Relaxed surfaces of VSbRb2Li4S8 (P-42m)

Miller indices refer to the conventional cell with roughly a = 6.8 Å, c = 8.4 Å. A slab's termination, or an adsorbate's site, needn't be the most stable one. Unless it was free, the lattice is the bulk crystal's, which may come from another functional.

A (101) slab (8 Li, 4 Rb, 16 S, 2 Sb and 2 V atoms), relaxed in r2SCAN+rVV10 with the first 10 atoms held:
32
Lattice="6.7079 0 0 0 10.7895 0 0 0 26.408" pbc="T T F"
Li 0 2.913 11.917
Li 3.354 8.241 11.864
S 1.236 6.839 12.33
S 4.689 1.477 12.482
Rb 3.354 4.534 13.204
Rb 0 9.929 13.204
S 4.689 7.591 13.926
S 1.236 2.229 14.078
Li 3.354 0.827 14.544
Li 0 6.155 14.491
Rb 3.398 8.943 7.951
S 4.835 1.094 8.71
S 1.369 6.514 8.873
Li 3.137 4.974 9.667
Li 6.504 10.563 9.847
S 1.882 3.048 10.297
S 5.463 8.399 10.386
Sb 3.394 1.283 10.526
V 0.037 6.645 10.543
S 5.472 4.907 10.669
S 2.061 10.126 10.689
S 5.422 4.193 15.716
S 2.071 9.73 15.728
V 6.689 2.417 15.842
Sb 3.431 7.833 15.894
S 5.395 0.719 16.003
S 1.98 5.975 16.099
Li 3.033 3.794 16.444
Li 6.566 9.562 16.821
S 1.247 2.54 17.55
S 4.904 7.985 17.694
Rb 6.596 5.36 18.504

A (100) slab (8 Li, 4 Rb, 16 S, 2 Sb and 2 V atoms), relaxed in r2SCAN+rVV10 with the first 12 atoms held:
32
Lattice="6.7079 0 0 0 8.4509 0 0 0 28.5334" pbc="T T F"
Rb 3.354 0 12.54
Li 0 2.07 12.54
Sb 3.354 4.225 12.54
Li 0 6.381 12.54
S 2.018 2.843 13.876
S 4.689 5.607 13.876
S 5.472 1.262 14.658
S 1.236 7.189 14.658
V 0 0 15.894
Li 3.354 2.07 15.894
Rb 0 4.225 15.894
Li 3.354 6.381 15.894
S 5.425 1.183 7.952
S 1.283 7.268 7.952
Rb 0 4.225 8.832
V 0 0 9.162
Li 3.601 1.648 9.516
Li 3.107 6.803 9.516
S 1.275 1.314 10.386
S 5.433 7.137 10.386
S 4.786 2.931 11.203
S 1.922 5.52 11.203
S 1.29 1.222 17.122
S 5.418 7.229 17.122
S 4.658 2.8 17.974
S 2.05 5.651 17.974
Li 0.201 2.492 18.931
Li 6.507 5.959 18.931
Sb 3.354 4.225 19.358
Rb 3.354 0 19.559
S 1.868 2.948 20.597
S 4.839 5.503 20.597

A (112) slab (16 Li, 8 Rb, 32 S, 4 Sb and 4 V atoms), relaxed in r2SCAN+rVV10 with the first 24 atoms held:
64
Lattice="9.4864 0 0 0 12.7047 0 0 0 28.6854" pbc="T T F"
Rb 0 2.08 12.137
V 4.743 2.08 12.137
Li 2.372 5.228 12.105
Li 7.115 5.228 12.105
Rb 0 8.432 12.137
Sb 4.743 8.432 12.137
Li 2.372 11.637 12.169
Li 7.115 11.637 12.169
S 4.743 1.614 14.242
S 1.889 3.971 14.26
S 7.598 3.971 14.26
S 1.748 10.403 14.35
S 7.738 10.403 14.35
S 4.743 7.941 14.425
S 0 0.683 15.072
S 0 7.22 15.068
Li 2.372 1.686 15.26
Li 7.115 1.686 15.26
Sb 0 4.89 15.292
Rb 4.743 4.89 15.292
Li 2.372 8.095 15.324
Li 7.115 8.095 15.324
V 0 11.243 15.292
Rb 4.743 11.243 15.292
S 1.967 10.767 8.18
S 7.519 10.767 8.18
S 0 1.263 8.402
S 1.789 4.495 8.525
S 7.697 4.495 8.525
S 0 7.474 8.734
Rb 4.743 5.737 8.846
Rb 4.743 12.253 8.845
Sb 0 11.708 8.99
Li 1.943 8.682 9.218
Li 7.543 8.682 9.218
Li 1.893 2.292 9.274
Li 7.594 2.292 9.274
V 0 5.391 9.277
S 2.885 7.469 11.085
S 6.602 7.469 11.085
S 2.997 1.23 11.174
S 6.489 1.23 11.174
S 0 11.52 11.348
S 0 5.23 11.436
S 4.743 10.757 11.829
S 4.743 4.205 11.87
S 2.836 0.558 17.326
S 6.651 0.558 17.326
S 2.938 6.929 17.367
S 6.548 6.929 17.367
S 0 10.714 17.428
S 0 4.302 17.603
Li 2.553 10.981 17.987
Li 6.933 10.981 17.987
Li 2.555 4.68 18.078
Li 6.931 4.68 18.078
S 4.743 9.92 18.228
S 4.743 3.66 18.321
V 4.743 7.74 18.342
Sb 4.743 1.302 18.546
Rb 0 7.602 18.586
Rb 0 1.163 18.731
S 4.743 7.136 20.293
S 4.743 0.519 20.653

A (110) slab (12 Li, 6 Rb, 24 S, 3 Sb and 3 V atoms), relaxed in r2SCAN+rVV10:
48
Lattice="8.4509 0 0 0 9.4864 0 0 0 30.1296" pbc="T T F"
S 5.63 0.151 8.402
S 1.27 4.942 8.659
Li 1.056 2.635 8.913
Li 5.424 7.338 8.902
Rb 4.359 4.371 10.144
Rb 0.149 9.048 10.219
Sb 4.382 0.102 10.36
V 0.106 4.799 10.423
S 7.002 6.32 10.425
S 3.33 7.493 10.352
S 2.694 1.733 10.467
S 7.65 2.837 10.452
S 1.427 4.921 12.118
S 5.782 0.138 12.232
Li 2.415 7.121 12.691
Li 6.248 7.116 12.725
Li 1.884 2.38 12.762
Li 6.628 2.4 12.752
S 5.612 4.671 13.149
S 1.317 9.356 13.309
Rb 4.297 0.15 15.065
S 7.442 1.834 15.065
S 2.744 2.894 15.065
Sb 4.263 4.678 15.065
Rb 0.051 4.945 15.065
S 3.06 6.683 15.065
S 7.112 7.82 15.065
V 0.076 9.444 15.065
S 1.317 9.356 16.82
S 5.612 4.671 16.981
Li 1.884 2.38 17.367
Li 6.628 2.4 17.378
Li 2.415 7.121 17.438
Li 6.248 7.116 17.404
S 5.782 0.138 17.898
S 1.427 4.921 18.012
S 2.694 1.733 19.663
S 7.65 2.837 19.678
V 0.106 4.799 19.707
S 7.002 6.32 19.705
Sb 4.382 0.102 19.769
S 3.33 7.493 19.778
Rb 0.149 9.048 19.911
Rb 4.359 4.371 19.986
Li 1.056 2.635 21.217
Li 5.424 7.338 21.227
S 1.27 4.942 21.47
S 5.63 0.151 21.727

A (101) slab (16 Li, 8 Rb, 32 S, 4 Sb and 4 V atoms), relaxed in r2SCAN+rVV10:
64
Lattice="10.7895 0 0 0 13.4158 0 0 0 26.408" pbc="T T F"
Rb 3.822 0.269 7.908
Rb 8.793 9.861 7.94
S 1.04 8.561 8.643
S 1.106 1.765 8.708
S 6.593 5.584 8.726
S 6.463 12.004 8.965
Li 10.418 0.214 9.743
Li 10.456 6.779 9.673
Li 4.942 10.238 9.714
Li 5.417 3.912 10.118
S 3.117 4.73 10.207
S 2.992 11.499 10.292
S 8.349 1.222 10.434
Sb 1.321 3.258 10.488
V 6.657 6.718 10.48
S 8.445 7.958 10.496
Sb 1.186 9.991 10.469
S 4.895 7.981 10.601
S 10.05 11.351 10.593
S 10.176 4.573 10.673
V 6.645 13.36 10.657
S 4.921 1.251 10.767
Li 2.886 6.742 11.637
Li 8.325 3.324 11.822
Li 8.222 10.061 11.902
Li 2.938 13.392 11.987
S 6.708 5.313 12.161
S 1.43 8.726 12.423
S 1.494 1.982 12.47
S 6.834 12.212 12.467
Rb 4.573 9.979 13.121
Rb 9.901 6.578 13.194
Rb 9.956 13.286 13.214
Rb 4.495 3.271 13.287
S 2.234 5.504 13.941
S 7.574 8.689 13.938
S 7.638 2.018 13.985
S 2.36 12.021 14.247
Li 6.13 6.684 14.421
Li 0.846 3.353 14.506
Li 0.743 10.032 14.586
Li 6.182 0.034 14.771
S 4.147 7.958 15.641
S 9.682 11.281 15.735
S 4.173 1.273 15.807
S 9.807 4.644 15.815
V 2.423 6.652 15.75
V 2.411 0.01 15.928
S 0.623 1.25 15.912
Sb 7.882 3.283 15.939
Sb 7.747 9.966 15.92
S 0.719 7.93 15.974
S 6.076 4.791 16.116
S 5.951 11.438 16.201
Li 3.651 10.62 16.29
Li 9.401 0.071 16.735
Li 4.126 3.531 16.693
Li 9.439 6.922 16.665
S 2.605 5.296 17.443
S 7.962 8.473 17.7
S 2.475 12.292 17.682
S 8.028 1.853 17.765
Rb 0.275 3.153 18.468
Rb 5.246 6.977 18.5

A (201) slab (16 Li, 8 Rb, 32 S, 4 Sb and 4 V atoms), relaxed in r2SCAN+rVV10 with the first 28 atoms held:
64
Lattice="6.7079 0 0 0 18.1843 0 0 0 30.1765" pbc="T T F"
S 4.689 7.279 12.489
Rb 3.354 4.143 12.682
V 0 13.235 12.682
S 4.689 1.008 12.874
Li 0 6.067 13.445
S 5.472 11.606 13.365
Li 3.354 15.16 13.445
S 2.018 9.848 13.509
S 1.236 2.189 14.185
Sb 3.354 8.071 14.241
Rb 0 17.163 14.241
S 1.236 13.952 14.296
Li 3.354 0.982 15.036
S 2.018 6.293 14.972
Li 0 10.074 15.036
S 5.472 4.535 15.116
S 4.689 15.134 15.607
V 0 2.906 15.799
Rb 3.354 11.998 15.799
S 4.689 8.863 15.992
S 5.472 1.277 16.483
Li 3.354 4.83 16.563
Li 0 13.922 16.563
S 2.018 17.703 16.626
S 1.236 10.044 17.302
S 1.236 3.623 17.414
Rb 0 6.833 17.358
Sb 3.354 15.926 17.358
Rb 6.572 1.875 7.831
S 1.289 4.829 7.961
S 5.454 7.062 8.84
Li 3.04 3.778 9.307
S 4.937 17.751 9.397
V 6.705 5.493 9.524
S 5.402 3.842 10.177
S 1.969 1.891 10.321
Li 3.576 6.822 10.41
Li 6.564 16.385 10.651
Rb 6.691 9.461 10.92
Sb 3.434 0.182 11.065
S 1.263 12.591 11.095
S 1.272 6.204 11.156
Li 6.669 2.147 11.841
S 2.072 16.603 11.767
S 5.39 14.8 12.014
Li 3.132 11.79 12.44
Li 6.492 17.504 17.647
S 1.864 14.289 18.117
Li 3.322 8.874 18.205
S 5.478 12.379 18.335
S 4.665 4.708 18.783
V 0.035 10.754 18.957
Rb 3.325 1.536 19.115
S 4.77 16.63 19.061
Li 3.141 12.688 19.334
Li 0.193 4.062 19.575
S 5.438 9.133 19.625
S 2.018 7.299 19.833
S 1.384 11.356 20.5
Sb 3.336 5.475 20.589
Li 6.455 7.266 20.793
S 1.875 3.814 21.28
Rb 3.348 9.259 22.125
S 4.809 6.229 22.224

A (201) slab (24 Li, 12 Rb, 48 S, 6 Sb and 6 V atoms), relaxed in r2SCAN+rVV10 with the first 28 atoms held:
96
Lattice="6.7079 0 0 0 18.1843 0 0 0 36.4113" pbc="T T F"
S 4.689 15.134 15.607
V 0 2.906 15.799
Rb 3.354 11.998 15.799
S 4.689 8.863 15.992
S 5.472 1.277 16.483
Li 3.354 4.83 16.563
Li 0 13.922 16.563
S 2.018 17.703 16.626
S 1.236 10.044 17.302
S 1.236 3.623 17.414
Rb 0 6.833 17.358
Sb 3.354 15.926 17.358
S 2.018 14.148 18.089
Li 3.354 8.837 18.153
S 5.472 12.39 18.233
Li 0 17.929 18.153
S 4.689 4.804 18.724
Rb 3.354 1.669 18.917
V 0 10.761 18.917
S 4.689 16.717 19.109
S 5.472 9.132 19.6
Li 0 3.593 19.68
S 2.018 7.373 19.744
Li 3.354 12.685 19.68
S 1.236 17.899 20.42
Sb 3.354 5.596 20.475
S 1.236 11.478 20.531
Rb 0 14.688 20.475
S 1.021 4.756 7.762
Rb 6.18 1.958 7.873
S 5.621 7.31 8.768
V 6.649 5.579 9.384
S 4.787 17.705 9.393
Li 2.58 4.081 9.517
S 5.107 4.178 10.101
S 1.81 1.89 10.305
Li 3.953 6.538 10.419
Li 6.438 16.368 10.641
Rb 0.125 9.516 10.802
Sb 3.293 0.192 11.039
S 1.437 6.004 10.957
S 1.288 12.651 11.088
S 1.96 16.592 11.738
Li 6.666 2.046 11.963
S 5.336 14.743 12.033
Li 3.127 11.705 12.411
S 4.897 7.379 12.51
V 6.684 13.19 12.667
S 4.58 0.996 12.847
Rb 3.36 4.079 12.82
S 5.467 11.475 13.252
Li 0.139 6.096 13.354
Li 3.253 15.153 13.382
S 1.982 9.774 13.452
S 1.209 2.151 14.179
Sb 3.42 8.078 14.197
Rb 6.693 17.145 14.223
S 1.201 13.9 14.32
S 2.076 6.298 14.926
Li 3.333 0.945 15.04
Li 6.694 10.024 14.985
S 5.515 4.56 15.116
S 2.045 3.796 21.202
Li 6.683 7.612 21.244
Li 3.348 16.712 21.309
S 5.509 2.077 21.357
S 4.657 12.688 21.868
V 0.023 0.437 22.036
Rb 3.354 9.553 22.059
S 4.671 6.399 22.231
S 5.439 17.037 22.735
Li 3.417 2.322 22.821
Li 6.648 11.508 22.919
S 2.059 15.306 22.976
Rb 6.704 4.37 23.529
S 1.184 7.536 23.457
S 1.339 1.11 23.617
Sb 3.385 13.479 23.685
Li 6.513 15.129 23.906
Li 3.298 6.406 24.415
S 1.885 11.847 24.425
S 5.493 9.908 24.585
S 4.724 2.235 25.031
V 0.047 8.253 25.151
S 4.863 14.147 25.345
Rb 3.4 17.254 25.432
Li 3.184 10.225 25.586
Li 0.277 1.598 25.755
S 5.448 6.648 25.84
S 2.03 4.801 26.031
S 1.446 8.825 26.663
Sb 3.369 3.004 26.816
Li 6.464 4.762 26.992
S 1.905 1.346 27.509
Rb 3.357 6.765 28.346
S 4.821 3.773 28.462

A (001) slab (16 Li, 8 Rb, 32 S, 4 Sb and 4 V atoms), relaxed in r2SCAN+rVV10 with the first 32 atoms held:
64
Lattice="6.7079 0 0 0 13.4158 0 0 0 32.8018" pbc="T T F"
S 2.018 2.018 12.864
S 4.689 4.689 12.864
S 2.018 8.726 12.864
S 4.689 11.397 12.864
Rb 0 0 14.246
Sb 3.354 3.354 14.246
Rb 0 6.708 14.246
Sb 3.354 10.062 14.246
S 4.689 2.018 15.628
S 2.018 4.689 15.628
S 4.689 8.726 15.628
S 2.018 11.397 15.628
Li 3.354 0 16.401
Li 0 3.354 16.401
Li 3.354 6.708 16.401
Li 0 10.062 16.401
S 1.236 1.236 17.209
S 5.472 5.472 17.209
S 1.236 7.944 17.209
S 5.472 12.18 17.209
V 0 0 18.471
Rb 3.354 3.354 18.471
V 0 6.708 18.471
Rb 3.354 10.062 18.471
S 5.472 1.236 19.733
S 1.236 5.472 19.733
S 5.472 7.944 19.733
S 1.236 12.18 19.733
Li 3.354 0 20.541
Li 0 3.354 20.541
Li 3.354 6.708 20.541
Li 0 10.062 20.541
S 6.37 11.777 8.559
Li 4.887 0.172 8.851
S 1.326 7.947 8.858
S 5.62 5.476 8.974
S 2.602 0.264 9.319
Rb 3.499 10.186 9.726
Rb 3.198 3.502 9.898
Li 0.163 9.731 9.919
V 0.689 12.976 10.021
V 0.096 6.749 10.109
S 6.106 1.184 10.634
S 5.519 8.155 11.279
S 1.318 5.554 11.472
S 1.151 11.702 11.655
Li 3.415 6.806 11.928
Li 3.149 13.311 11.897
Li 0.074 3.518 11.994
Li 6.557 9.842 12.703
S 4.715 4.743 21.172
S 4.781 11.389 21.228
S 2.046 8.643 21.547
S 1.909 2.098 21.795
Rb 6.423 6.873 22.75
Sb 3.32 10.292 22.71
Sb 3.505 3.535 22.768
Li 0.513 3.193 23.556
Li 2.926 7.328 23.648
S 2.177 11.969 23.756
S 2.14 5.022 24.004
S 5.026 2.509 24.182
Rb 5.697 12.647 24.166
S 4.488 8.981 24.265

A (001) slab (24 Li, 12 Rb, 48 S, 6 Sb and 6 V atoms), relaxed in r2SCAN+rVV10 with the first 28 atoms held:
96
Lattice="6.7079 0 0 0 13.4158 0 0 0 41.2527" pbc="T T F"
S 1.236 1.236 17.209
S 5.472 5.472 17.209
S 1.236 7.944 17.209
S 5.472 12.18 17.209
V 0 0 18.471
Rb 3.354 3.354 18.471
V 0 6.708 18.471
Rb 3.354 10.062 18.471
S 5.472 1.236 19.733
S 1.236 5.472 19.733
S 5.472 7.944 19.733
S 1.236 12.18 19.733
Li 3.354 0 20.541
Li 0 3.354 20.541
Li 3.354 6.708 20.541
Li 0 10.062 20.541
S 2.018 2.018 21.315
S 4.689 4.689 21.315
S 2.018 8.726 21.315
S 4.689 11.397 21.315
Rb 0 0 22.697
Sb 3.354 3.354 22.697
Rb 0 6.708 22.697
Sb 3.354 10.062 22.697
S 4.689 2.018 24.079
S 2.018 4.689 24.079
S 4.689 8.726 24.079
S 2.018 11.397 24.079
S 6.328 11.663 8.567
Li 4.845 0.054 8.873
S 1.247 7.916 8.898
S 5.572 5.426 9.035
S 2.565 0.123 9.339
Rb 3.478 10.079 9.741
Rb 3.147 3.409 9.835
V 0.642 12.848 10.034
Li 0.135 9.687 10.057
V 0.057 6.699 10.163
S 6.086 1.082 10.625
S 5.489 8.084 11.368
S 1.321 5.496 11.484
S 1.069 11.565 11.677
Li 0.111 3.411 11.928
Li 3.431 6.71 11.944
Li 3.065 13.229 11.874
S 4.72 4.521 12.729
S 2.032 1.935 12.803
S 4.542 11.433 12.81
Li 6.462 9.746 12.885
S 2.015 8.571 13.047
Rb 6.641 -0.001 14.222
Sb 3.369 3.29 14.182
Rb 6.623 6.553 14.28
Sb 3.284 10.087 14.261
S 4.68 2.003 15.636
S 2.063 4.653 15.573
S 4.802 8.84 15.551
S 1.969 11.409 15.676
Li 3.372 6.749 16.304
Li 3.34 0.004 16.399
Li 0.015 3.342 16.384
Li 0.022 10.088 16.515
Li 0.004 3.337 24.814
Li 3.364 6.691 24.812
Li 3.331 0.013 24.928
Li 6.7 10.087 24.858
S 5.474 5.432 25.639
S 1.263 7.93 25.629
S 1.195 1.281 25.688
S 5.481 12.219 25.705
V 0.012 6.685 26.869
Rb 3.365 10.089 26.881
V 0.002 0.03 26.99
Rb 3.343 3.265 26.958
S 5.472 7.952 28.07
S 1.228 5.482 28.187
S 1.302 12.201 28.167
S 5.501 1.221 28.323
Li 6.686 3.368 28.826
Li 3.315 6.758 28.752
Li 0.227 9.966 28.875
S 4.979 11.187 29.517
S 4.66 4.794 29.601
Li 3.056 13.239 29.657
S 2.128 8.694 29.984
S 1.803 2.207 30.268
Rb 6.385 7 31.091
Sb 3.543 10.278 31.115
Sb 3.421 3.652 31.23
Rb 6.246 13.224 31.621
Li 0.347 3.448 31.926
S 2.605 12.231 31.907
Li 2.889 7.365 32.037
S 2.038 5.14 32.433
S 4.925 2.652 32.666
S 4.448 8.954 32.795

A (210) slab (16 Li, 8 Rb, 32 S, 4 Sb and 4 V atoms), relaxed in r2SCAN+rVV10 with the first 30 atoms held:
64
Lattice="8.4509 0 0 0 14.9994 0 0 0 29.8496" pbc="T T F"
S 5.607 11.097 12.316
V 0 6 12.608
Rb 4.225 6 12.608
Li 2.07 13.499 12.608
Li 6.381 13.499 12.608
S 5.607 0.903 12.9
S 7.189 7.658 13.161
S 2.843 8.708 13.511
S 1.262 0.553 13.95
Li 2.07 3 14.108
Li 6.381 3 14.108
Rb 0 10.5 14.108
Sb 4.225 10.5 14.108
S 1.262 5.447 14.266
S 2.843 12.291 14.705
S 7.189 13.341 15.055
S 5.607 5.097 15.316
V 0 0 15.608
Rb 4.225 0 15.608
Li 2.07 7.5 15.608
Li 6.381 7.5 15.608
S 5.607 9.902 15.9
S 7.189 1.658 16.161
S 2.843 2.708 16.511
S 1.262 9.552 16.95
Rb 0 4.5 17.108
Sb 4.225 4.5 17.108
Li 2.07 11.999 17.108
Li 6.381 11.999 17.108
S 1.262 14.447 17.266
S 1.081 12.004 7.891
S 6.786 10.148 8.922
S 5.389 1.819 9.174
Li 1.188 13.998 9.165
Li 5.408 14.467 9.268
Rb 3.745 10.997 9.539
V 8.215 11.581 9.488
S 7.427 13.537 10.196
S 3.139 14.324 10.56
Rb 8.304 1.77 10.908
S 1.171 6.419 10.883
Sb 4.188 1.463 11.117
S 0.928 10.793 11.137
Li 7.01 9.347 11.283
S 2.732 3.146 11.703
Li 1.391 8.552 11.682
S 7.133 4.379 12.183
S 2.782 6.252 17.599
S 7.092 7.469 18.012
Li 5.86 1.701 18.166
Li 2.427 1.293 18.365
S 5.522 14.352 18.423
V 8.385 9.039 18.567
Rb 4.162 8.771 18.779
S 5.479 3.85 18.951
S 7.334 10.931 19.203
S 3.079 11.854 19.552
S 1.101 8.452 20.222
Sb 4.092 13.918 20.247
Rb 8.207 14.135 20.311
Li 1.079 10.795 20.399
S 2.667 0.679 20.662
Li 5.473 11.343 20.662
S 5.415 13.26 22.03
